Relaxed surfaces of CuIn2AsTe2 (Imm2)

Miller indices refer to the conventional cell with roughly a = 4.3 Å, b = 13.2 Å, c = 6.2 Å. A slab's termination, or an adsorbate's site, needn't be the most stable one. Unless it was free, the lattice is the bulk crystal's, which may come from another functional.

A (010) slab (2 As, 2 Cu, 4 In and 4 Te atoms), relaxed in r2SCAN+rVV10:
12
Lattice="4.3642 0 0 0 6.1366 0 0 0 25.0039" pbc="T T F"
Te 0 1.528 6.888
In 2.182 3.042 7.732
Cu 0 6.129 9.06
As 2.182 5.178 9.173
Te 0 1.672 11.189
In 2.182 3.572 11.221
In 0 0.504 13.783
Te 2.182 4.74 13.815
As 0 2.11 15.831
Cu 2.182 3.061 15.943
In 0 6.11 17.272
Te 2.182 4.596 18.116

A (100) slab (5 As, 5 Cu, 10 In and 10 Te atoms), relaxed in r2SCAN+rVV10:
30
Lattice="6.1366 0 0 0 13.1609 0 0 0 23.0683" pbc="T T F"
Te 1.656 2.077 6.949
As 2.038 6.58 6.931
Te 1.656 11.084 6.949
In 0.649 4.581 7.67
In 0.649 8.58 7.67
Cu 0.433 0 7.75
In 3.288 1.921 9.252
Te 4.5 4.565 9.333
Cu 2.639 6.58 9.257
Te 4.5 8.596 9.333
In 3.288 11.24 9.252
As 4.987 0 9.418
Cu 5.987 0 11.534
Te 1.501 2.06 11.534
In 0.196 4.611 11.534
As 1.885 6.58 11.534
In 0.196 8.55 11.534
Te 1.501 11.1 11.534
As 4.987 0 13.651
Te 4.5 4.565 13.735
Te 4.5 8.596 13.735
In 3.288 1.921 13.816
Cu 2.639 6.58 13.812
In 3.288 11.24 13.816
Cu 0.433 0 15.318
In 0.649 4.581 15.398
In 0.649 8.58 15.398
Te 1.656 2.077 16.119
As 2.038 6.58 16.137
Te 1.656 11.084 16.119

A (112) slab (5 As, 5 Cu, 10 In and 10 Te atoms), relaxed in r2SCAN+rVV10 with the first 10 atoms held:
30
Lattice="7.5815 0 0 -2.5857 9.4278 0 0 0 26.2037" pbc="T T F"
Cu 2.56 6.802 11.128
As 3.553 8.882 11.637
Te 0.105 7.004 12.101
In -1.184 4.462 12.376
Te 3.65 5.126 12.866
In 2.184 2.677 13.103
Cu 6.402 0.749 13.593
As -0.187 2.829 14.103
Te 3.947 0.951 14.567
In 0.072 7.836 14.841
Te 5.042 0.32 6.991
Te -1.47 7.936 7.796
In 1.315 7.465 7.885
In 4.745 5.659 8.582
As 2.282 5.492 9.136
Cu 1.227 3.481 9.345
Te 6.339 3.581 9.576
In 5.211 0.903 9.713
Te 2.485 1.635 10.415
In -1.661 8.703 10.655
Te 4.901 8.432 15.261
In 3.486 5.924 15.703
Cu -0.092 3.914 16.207
As 0.996 6.039 16.436
In 3.803 1.883 17.34
Te 5.163 4.368 17.269
In 7.034 0.464 17.68
Cu 1.628 7.835 17.688
Te 1.17 2.57 18.052
As 4.872 0.157 18.985

A (011) slab (6 As, 6 Cu, 12 In and 12 Te atoms), relaxed in r2SCAN+rVV10 with the first 16 atoms held:
36
Lattice="7.5815 0 0 -2.5122 8.359 0 0 0 31.0252" pbc="T T F"
Cu 2.435 0.732 12.065
Cu 1.179 4.911 12.065
Te 4.89 1.47 12.732
Te 3.634 5.649 12.732
Te 1.346 0.405 14.457
In 4.924 3.758 14.453
Te 0.09 4.584 14.457
In 3.667 7.938 14.453
In 1.556 2.746 16.093
In 0.3 6.926 16.093
As 3.926 3.458 16.811
As 2.67 7.638 16.811
Cu 4.919 1.478 17.627
Cu 3.663 5.658 17.627
Te -0.208 2.216 18.293
Te -1.464 6.396 18.293
Te 2.526 0.756 7.103
Te 5.2 3.856 8.841
Te 3.902 7.996 8.788
In 2.643 2.631 9.094
In 1.113 7.619 9.128
In 6.607 1.952 10.46
In 5.301 6.189 10.482
As 1.363 2.718 11.288
As 0.088 6.832 11.306
In 1.069 0.325 20.041
Te 3.843 1.016 20.016
Te 2.576 5.39 19.98
In -0.123 4.508 20.056
In 4.208 3.503 21.325
In 2.694 7.59 21.944
As 0.07 0.079 22.401
Cu -0.393 2.317 22.446
As -1.212 4.445 22.454
Cu -0.894 6.762 22.871
Te 1.281 6.689 24.04
